Relaxed structures: Pnma CaMnO3(010) on Pnna GeAsSe(001)

2 cells of CaMnO3(010) on 1 of GeAsSe(001), with [001] along [100]; the film is strained by −2.9% and −3.5% in the plane and +3.0% along its normal. The learned potential PET-MAD placed the film on the substrate, for up to three pairs of terminations. DFT then relaxed up to 6 Å on each side of the interface, with the rest of the substrate held and the rest of the film rigid, and the same atoms of each slab alone.

The interface (16 As, 24 Ca, 16 Ge, 24 Mn, 72 O and 16 Se atoms), relaxed in r2SCAN+rVV10:
168
Lattice="5.0911 0 0 0 10.1889 0 0 0 60.48" pbc="T T F"
Se 4.739 1.583 7.544
Se 2.9 8.609 7.542
As 2.148 4.232 7.82
As 0.402 5.965 7.819
Ge 3.823 0 9.026
Ge 1.03 2.556 9.218
Ge 1.521 7.64 9.22
Ge 3.821 5.096 9.423
As 2.145 0.879 10.619
As 0.406 9.315 10.624
Se 4.718 3.491 10.898
Se 2.925 6.698 10.898
Se 2.181 3.502 13.521
Se 0.365 6.687 13.521
As 4.691 0.873 13.756
As 2.945 9.316 13.756
Ge 1.273 5.094 15.007
Ge 3.595 2.547 15.182
Ge 4.041 7.642 15.182
Ge 1.273 0 15.358
As 4.691 4.222 16.609
As 2.945 5.967 16.609
Se 2.181 1.592 16.844
Se 0.365 8.597 16.844
Se 4.726 1.592 19.443
Se 2.91 8.597 19.443
As 2.146 4.222 19.678
As 0.4 5.967 19.678
Ge 3.818 0 20.928
Ge 1.05 2.547 21.104
Ge 1.496 7.642 21.104
Ge 3.818 5.094 21.28
As 2.146 0.873 22.531
As 0.4 9.316 22.531
Se 4.726 3.502 22.765
Se 2.91 6.687 22.765
Se 2.195 3.495 25.387
Se 0.321 6.636 25.384
As 4.672 0.846 25.636
As 2.937 9.296 25.634
Ge 1.258 5.068 26.877
Ge 3.587 2.535 27.059
Ge 4.023 7.603 27.054
Ge 1.26 10.164 27.221
As 4.675 4.211 28.485
As 2.932 5.932 28.481
Se 2.074 1.646 28.68
Se 0.448 8.487 28.673
O 4.934 1.253 31.616
O 2.648 3.817 31.595
O 4.933 6.372 31.6
O 2.637 8.902 31.621
Ca 5.046 3.675 31.735
Ca 2.534 6.256 31.741
Ca 2.553 1.125 31.752
Ca 5.017 8.81 31.757
O 1.527 2.245 33.379
O 0.958 4.79 33.375
O 1.524 7.336 33.397
O 0.963 9.887 33.4
Mn 5.072 1.254 33.499
Mn 2.508 3.803 33.486
Mn 5.067 6.347 33.49
Mn 2.504 8.89 33.503
O 3.518 0.248 33.682
O 4.064 2.802 33.667
O 3.51 5.351 33.666
O 4.061 7.892 33.68
O 2.262 3.774 35.444
Ca 5.033 3.95 35.449
O 0.223 6.314 35.448
O 0.225 1.232 35.45
Ca 2.544 1.407 35.451
Ca 2.543 6.495 35.452
O 2.26 8.864 35.453
Ca 5.031 9.047 35.454
O 3.559 0.186 37.09
O 4.015 2.732 37.089
O 3.559 5.281 37.09
O 4.015 7.826 37.089
Mn 5.061 1.245 37.327
Mn 2.514 3.792 37.327
Mn 5.061 6.34 37.327
Mn 2.514 8.887 37.327
O 1.47 2.305 37.567
O 1.012 4.85 37.565
O 1.47 7.399 37.567
O 1.012 9.944 37.565
Ca 2.478 1.102 39.236
O 4.77 1.295 39.236
Ca 0.007 3.648 39.235
O 2.806 3.842 39.236
Ca 2.478 6.196 39.236
O 4.77 6.389 39.236
Ca 0.007 8.743 39.235
O 2.806 8.937 39.236
O 1.47 2.304 40.905
O 1.013 4.85 40.906
O 1.47 7.399 40.905
O 1.013 9.944 40.906
Mn 5.061 1.245 41.144
Mn 2.514 3.792 41.145
Mn 5.061 6.34 41.144
Mn 2.514 8.886 41.145
O 3.559 0.186 41.384
O 4.014 2.731 41.382
O 3.559 5.28 41.384
O 4.014 7.826 41.382
O 0.26 1.194 43.053
Ca 2.554 1.389 43.054
O 2.224 3.74 43.053
Ca 5.022 3.935 43.053
O 0.26 6.289 43.053
Ca 2.554 6.483 43.054
O 2.224 8.835 43.053
Ca 5.022 9.029 43.053
O 3.559 0.186 44.724
O 4.015 2.732 44.724
O 3.559 5.281 44.724
O 4.015 7.826 44.724
Mn 5.061 1.245 44.961
Mn 2.514 3.792 44.962
Mn 5.061 6.34 44.961
Mn 2.514 8.887 44.962
O 1.47 2.305 45.201
O 1.012 4.85 45.199
O 1.47 7.399 45.201
O 1.012 9.944 45.199
Ca 2.478 1.102 46.87
O 4.77 1.295 46.87
Ca 0.007 3.648 46.87
O 2.806 3.842 46.87
Ca 2.478 6.196 46.87
O 4.77 6.389 46.87
Ca 0.007 8.743 46.87
O 2.806 8.937 46.87
O 1.48 2.294 48.565
O 1.005 4.841 48.565
O 1.48 7.389 48.565
O 1.005 9.936 48.565
Mn 5.059 1.254 48.78
Mn 2.516 3.801 48.78
Mn 5.059 6.349 48.78
Mn 2.516 8.896 48.78
O 3.547 0.221 49.019
O 4.028 2.767 49.019
O 3.547 5.315 49.019
O 4.028 7.861 49.019
O 0.251 1.226 50.701
O 2.235 3.774 50.7
O 0.251 6.321 50.701
O 2.235 8.868 50.7
Ca 2.579 1.396 50.776
Ca 5 3.942 50.775
Ca 2.579 6.491 50.776
Ca 5 9.037 50.775
O 3.597 0.164 52.462
O 3.982 2.71 52.46
O 3.597 5.258 52.462
O 3.982 7.805 52.46
Mn 0.032 1.272 52.564
Mn 2.455 3.818 52.563
Mn 0.032 6.366 52.564
Mn 2.455 8.913 52.563
O 1.521 2.272 52.887
O 0.966 4.818 52.886
O 1.521 7.367 52.887
O 0.966 9.913 52.886

The strained slab of Pnma CaMnO3(010) alone (24 Ca, 24 Mn and 72 O atoms), relaxed in r2SCAN+rVV10:
120
Lattice="5.0911 0 0 0 10.1889 0 0 0 34.56" pbc="T T F"
O 4.931 1.272 6.645
O 2.645 3.82 6.644
O 4.931 6.367 6.644
O 2.645 8.914 6.645
Ca 2.546 1.146 6.801
Ca 5.03 3.693 6.801
Ca 2.546 6.241 6.801
Ca 5.03 8.788 6.801
O 1.525 2.251 8.425
O 0.959 4.798 8.426
O 1.525 7.345 8.426
O 0.959 9.893 8.427
Mn 5.07 1.259 8.546
Mn 2.506 3.806 8.545
Mn 5.07 6.353 8.546
Mn 2.506 8.9 8.546
O 3.509 0.265 8.714
O 4.066 2.812 8.713
O 3.509 5.359 8.714
O 4.066 7.906 8.714
O 0.22 1.233 10.49
Ca 2.543 1.409 10.507
O 2.264 3.779 10.49
Ca 5.032 3.956 10.508
O 0.22 6.327 10.49
Ca 2.543 6.503 10.507
O 2.263 8.874 10.49
Ca 5.032 9.05 10.508
O 3.558 0.196 12.149
O 4.014 2.741 12.149
O 3.558 5.29 12.149
O 4.014 7.835 12.149
Mn 5.06 1.254 12.387
Mn 2.514 3.801 12.387
Mn 5.06 6.349 12.387
Mn 2.514 8.896 12.387
O 1.469 2.314 12.627
O 1.012 4.859 12.624
O 1.469 7.409 12.627
O 1.012 9.954 12.624
Ca 2.477 1.111 14.296
O 4.769 1.304 14.295
Ca 0.006 3.658 14.295
O 2.805 3.852 14.295
Ca 2.477 6.206 14.296
O 4.769 6.399 14.295
Ca 0.006 8.752 14.295
O 2.805 8.946 14.295
O 1.47 2.313 15.965
O 1.012 4.859 15.966
O 1.47 7.408 15.965
O 1.012 9.954 15.966
Mn 5.06 1.254 16.204
Mn 2.514 3.801 16.204
Mn 5.06 6.349 16.204
Mn 2.514 8.896 16.204
O 3.559 0.195 16.443
O 4.014 2.74 16.442
O 3.559 5.29 16.443
O 4.014 7.835 16.442
O 0.259 1.204 18.113
Ca 2.553 1.398 18.113
O 2.223 3.75 18.113
Ca 5.021 3.944 18.113
O 0.259 6.298 18.113
Ca 2.553 6.492 18.113
O 2.223 8.844 18.113
Ca 5.021 9.038 18.113
O 3.558 0.196 19.784
O 4.014 2.741 19.783
O 3.558 5.29 19.784
O 4.014 7.835 19.783
Mn 5.06 1.254 20.021
Mn 2.514 3.801 20.021
Mn 5.06 6.349 20.021
Mn 2.514 8.896 20.021
O 1.469 2.314 20.261
O 1.012 4.859 20.258
O 1.469 7.409 20.261
O 1.012 9.954 20.258
Ca 2.477 1.111 21.93
O 4.769 1.304 21.93
Ca 0.006 3.658 21.929
O 2.805 3.852 21.93
Ca 2.477 6.206 21.93
O 4.769 6.399 21.93
Ca 0.006 8.752 21.929
O 2.805 8.946 21.93
O 1.479 2.304 23.625
O 1.004 4.851 23.625
O 1.479 7.398 23.625
O 1.004 9.945 23.625
Mn 5.058 1.264 23.84
Mn 2.515 3.811 23.839
Mn 5.058 6.358 23.84
Mn 2.515 8.905 23.839
O 3.546 0.23 24.079
O 4.027 2.776 24.078
O 3.546 5.324 24.079
O 4.027 7.871 24.078
O 0.25 1.235 25.76
Ca 2.579 1.406 25.836
O 2.234 3.783 25.76
Ca 4.999 3.951 25.835
O 0.25 6.33 25.76
Ca 2.579 6.5 25.836
O 2.234 8.877 25.76
Ca 4.999 9.046 25.835
O 3.596 0.173 27.522
O 3.981 2.72 27.52
O 3.596 5.267 27.522
O 3.981 7.814 27.52
Mn 0.031 1.281 27.623
Mn 2.455 3.828 27.623
Mn 0.031 6.376 27.623
Mn 2.455 8.922 27.623
O 1.52 2.282 27.947
O 0.966 4.827 27.945
O 1.52 7.376 27.947
O 0.966 9.922 27.945

The interface (16 As, 24 Ca, 16 Ge, 24 Mn, 72 O and 16 Se atoms), relaxed in r2SCAN+rVV10:
168
Lattice="5.0911 0 0 0 10.1889 0 0 0 60.48" pbc="T T F"
Se 4.739 1.583 7.79
Se 2.9 8.609 7.788
As 2.148 4.232 8.066
As 0.402 5.965 8.064
Ge 3.823 0 9.272
Ge 1.03 2.556 9.464
Ge 1.521 7.64 9.466
Ge 3.821 5.096 9.668
As 2.145 0.879 10.864
As 0.406 9.315 10.87
Se 4.718 3.491 11.144
Se 2.925 6.698 11.143
Se 2.181 3.502 13.767
Se 0.365 6.687 13.767
As 4.691 0.873 14.002
As 2.945 9.316 14.002
Ge 1.273 5.094 15.252
Ge 3.595 2.547 15.428
Ge 4.041 7.642 15.428
Ge 1.273 0 15.604
As 4.691 4.222 16.854
As 2.945 5.967 16.854
Se 2.181 1.592 17.089
Se 0.365 8.597 17.089
Se 4.726 1.592 19.688
Se 2.91 8.597 19.688
As 2.146 4.222 19.923
As 0.4 5.967 19.923
Ge 3.818 0 21.174
Ge 1.05 2.547 21.35
Ge 1.496 7.642 21.35
Ge 3.818 5.094 21.525
As 2.146 0.873 22.776
As 0.4 9.316 22.776
Se 4.726 3.502 23.011
Se 2.91 6.687 23.011
Se 2.213 3.475 25.729
Se 0.312 6.643 25.739
As 4.671 0.832 25.997
As 2.95 9.274 26.004
Ge 1.265 5.058 27.211
Ge 3.591 2.515 27.429
Ge 4.031 7.596 27.446
Ge 1.265 10.151 27.572
As 4.699 4.189 28.842
As 2.921 5.91 28.849
Se 2 1.678 29.02
Se 0.538 8.439 29.029
O 3.537 7.944 31.344
O 4.103 0.307 31.35
O 3.556 2.857 31.36
O 4.12 5.417 31.424
Mn 2.61 1.276 31.656
Mn 5.05 3.834 31.679
O 1.512 4.91 31.724
Mn 2.596 6.386 31.677
Mn 5.029 8.932 31.652
O 1.069 2.387 31.815
O 1.062 7.467 31.817
O 1.491 10.019 31.782
Ca 0.073 1.134 33.407
Ca 2.485 3.692 33.397
Ca 0.06 6.243 33.429
Ca 2.474 8.784 33.405
O 2.865 1.329 33.484
O 4.793 3.886 33.493
O 2.845 6.42 33.493
O 4.776 8.971 33.483
O 1.535 9.962 35.146
O 1.013 2.317 35.151
O 1.539 4.865 35.152
O 1.013 7.416 35.159
Mn 2.548 1.311 35.381
Mn 0.007 3.855 35.387
Mn 2.545 6.404 35.39
Mn 0.002 8.953 35.383
O 4.077 0.289 35.605
O 3.563 2.838 35.6
O 4.079 5.385 35.603
O 3.563 7.931 35.601
O 2.258 1.284 37.262
Ca 5.056 1.478 37.262
O 0.293 3.833 37.263
Ca 2.587 4.027 37.263
O 2.258 6.378 37.262
Ca 5.056 6.573 37.262
O 0.293 8.927 37.263
Ca 2.587 9.121 37.263
O 4.048 0.275 38.933
O 3.592 2.825 38.933
O 4.048 5.37 38.933
O 3.592 7.919 38.933
Mn 2.548 1.336 39.171
Mn 0.004 3.883 39.171
Mn 2.548 6.43 39.171
Mn 0.004 8.978 39.171
O 1.046 2.394 39.408
O 1.504 4.943 39.411
O 1.046 7.488 39.408
O 1.504 10.037 39.411
Ca 0.04 1.192 41.079
O 2.839 1.386 41.08
Ca 2.511 3.74 41.08
O 4.803 3.933 41.08
Ca 0.04 6.287 41.079
O 2.839 6.481 41.08
Ca 2.511 8.834 41.08
O 4.803 9.027 41.08
O 1.046 2.394 42.749
O 1.504 4.942 42.749
O 1.046 7.488 42.749
O 1.504 10.037 42.749
Mn 2.548 1.336 42.988
Mn 0.003 3.883 42.988
Mn 2.548 6.43 42.988
Mn 0.003 8.978 42.988
O 4.048 0.275 43.226
O 3.593 2.824 43.227
O 4.048 5.369 43.226
O 3.593 7.918 43.227
O 2.258 1.284 44.897
Ca 5.056 1.478 44.897
O 0.293 3.833 44.897
Ca 2.587 4.027 44.897
O 2.258 6.378 44.897
Ca 5.056 6.573 44.897
O 0.293 8.927 44.897
Ca 2.587 9.121 44.897
O 4.048 0.275 46.567
O 3.592 2.825 46.568
O 4.048 5.37 46.567
O 3.592 7.919 46.568
Mn 2.548 1.336 46.805
Mn 0.004 3.883 46.805
Mn 2.548 6.43 46.805
Mn 0.004 8.978 46.805
O 1.046 2.394 47.042
O 1.504 4.943 47.045
O 1.046 7.488 47.042
O 1.504 10.037 47.045
Ca 0.031 1.185 48.718
O 2.803 1.367 48.721
Ca 2.522 3.733 48.718
O 4.842 3.913 48.721
Ca 0.031 6.28 48.718
O 2.803 6.461 48.721
Ca 2.522 8.828 48.718
O 4.842 9.007 48.721
O 1.009 2.341 50.477
O 1.544 4.888 50.477
O 1.009 7.436 50.477
O 1.544 9.982 50.477
Mn 2.556 1.335 50.676
Mn 5.087 3.882 50.676
Mn 2.556 6.429 50.676
Mn 5.087 8.976 50.676
O 4.092 0.329 50.794
O 3.551 2.876 50.796
O 4.092 5.423 50.794
O 3.551 7.97 50.796
Ca 0.033 1.452 52.468
Ca 2.522 4.002 52.468
Ca 0.033 6.546 52.468
Ca 2.522 9.096 52.468
O 2.404 1.313 52.579
O 0.151 3.861 52.578
O 2.404 6.407 52.579
O 0.151 8.955 52.578

The strained slab of Pnma CaMnO3(010) alone (24 Ca, 24 Mn and 72 O atoms), relaxed in r2SCAN+rVV10:
120
Lattice="5.0911 0 0 0 10.1889 0 0 0 34.56" pbc="T T F"
O 4.065 0.256 6.723
O 3.579 2.803 6.723
O 4.065 5.35 6.723
O 3.579 7.897 6.723
Mn 2.614 1.267 7.064
O 1.082 2.382 7.141
Mn 5.03 3.814 7.064
O 1.472 4.929 7.14
Mn 2.613 6.361 7.064
O 1.081 7.476 7.141
Mn 5.03 8.908 7.064
O 1.471 10.023 7.141
Ca 0.075 1.135 8.748
Ca 2.478 3.683 8.747
Ca 0.074 6.23 8.747
Ca 2.478 8.777 8.748
O 2.865 1.319 8.86
O 4.779 3.865 8.86
O 2.865 6.412 8.86
O 4.778 8.959 8.86
O 1.012 2.299 10.511
O 1.54 4.846 10.511
O 1.012 7.394 10.512
O 1.539 9.941 10.511
Mn 2.546 1.292 10.755
Mn 0.006 3.839 10.755
Mn 2.546 6.386 10.756
Mn 0.005 8.933 10.755
O 4.081 0.272 10.968
O 3.562 2.82 10.969
O 4.081 5.367 10.968
O 3.562 7.914 10.969
O 2.257 1.259 12.632
Ca 5.055 1.453 12.631
O 0.293 3.808 12.632
Ca 2.587 4.002 12.632
O 2.257 6.354 12.632
Ca 5.055 6.548 12.631
O 0.293 8.902 12.632
Ca 2.587 9.097 12.632
O 4.048 0.251 14.302
O 3.592 2.8 14.302
O 4.048 5.345 14.302
O 3.592 7.894 14.302
Mn 2.548 1.311 14.54
Mn 0.003 3.858 14.54
Mn 2.548 6.405 14.54
Mn 0.003 8.953 14.54
O 1.046 2.369 14.777
O 1.503 4.918 14.78
O 1.046 7.463 14.777
O 1.503 10.012 14.78
Ca 0.04 1.167 16.448
O 2.839 1.361 16.449
Ca 2.511 3.715 16.449
O 4.803 3.908 16.449
Ca 0.04 6.262 16.448
O 2.839 6.456 16.449
Ca 2.511 8.809 16.449
O 4.803 9.002 16.449
O 1.046 2.369 18.119
O 1.504 4.917 18.118
O 1.046 7.463 18.119
O 1.504 10.012 18.118
Mn 2.547 1.311 18.357
Mn 0.003 3.858 18.357
Mn 2.547 6.405 18.357
Mn 0.003 8.953 18.357
O 4.048 0.25 18.595
O 3.592 2.799 18.596
O 4.048 5.345 18.595
O 3.592 7.894 18.596
O 2.257 1.259 20.266
Ca 5.055 1.453 20.266
O 0.293 3.808 20.266
Ca 2.587 4.002 20.266
O 2.257 6.354 20.266
Ca 5.055 6.548 20.266
O 0.293 8.902 20.266
Ca 2.587 9.097 20.266
O 4.048 0.251 21.936
O 3.592 2.8 21.937
O 4.048 5.345 21.936
O 3.592 7.894 21.937
Mn 2.548 1.311 22.174
Mn 0.003 3.858 22.174
Mn 2.548 6.405 22.174
Mn 0.003 8.953 22.174
O 1.046 2.369 22.412
O 1.503 4.918 22.414
O 1.046 7.463 22.412
O 1.503 10.012 22.414
Ca 0.03 1.16 24.087
O 2.802 1.342 24.09
Ca 2.522 3.708 24.087
O 4.841 3.888 24.09
Ca 0.03 6.255 24.087
O 2.802 6.436 24.09
Ca 2.522 8.803 24.087
O 4.841 8.982 24.09
O 1.009 2.316 25.846
O 1.543 4.863 25.846
O 1.009 7.411 25.846
O 1.543 9.957 25.846
Mn 2.556 1.31 26.045
Mn 5.087 3.857 26.045
Mn 2.556 6.404 26.045
Mn 5.087 8.951 26.045
O 4.092 0.304 26.163
O 3.551 2.851 26.165
O 4.092 5.399 26.163
O 3.551 7.946 26.165
Ca 0.032 1.427 27.837
Ca 2.522 3.977 27.837
Ca 0.032 6.521 27.837
Ca 2.522 9.071 27.837
O 2.404 1.288 27.948
O 0.15 3.836 27.947
O 2.404 6.382 27.948
O 0.15 8.93 27.947
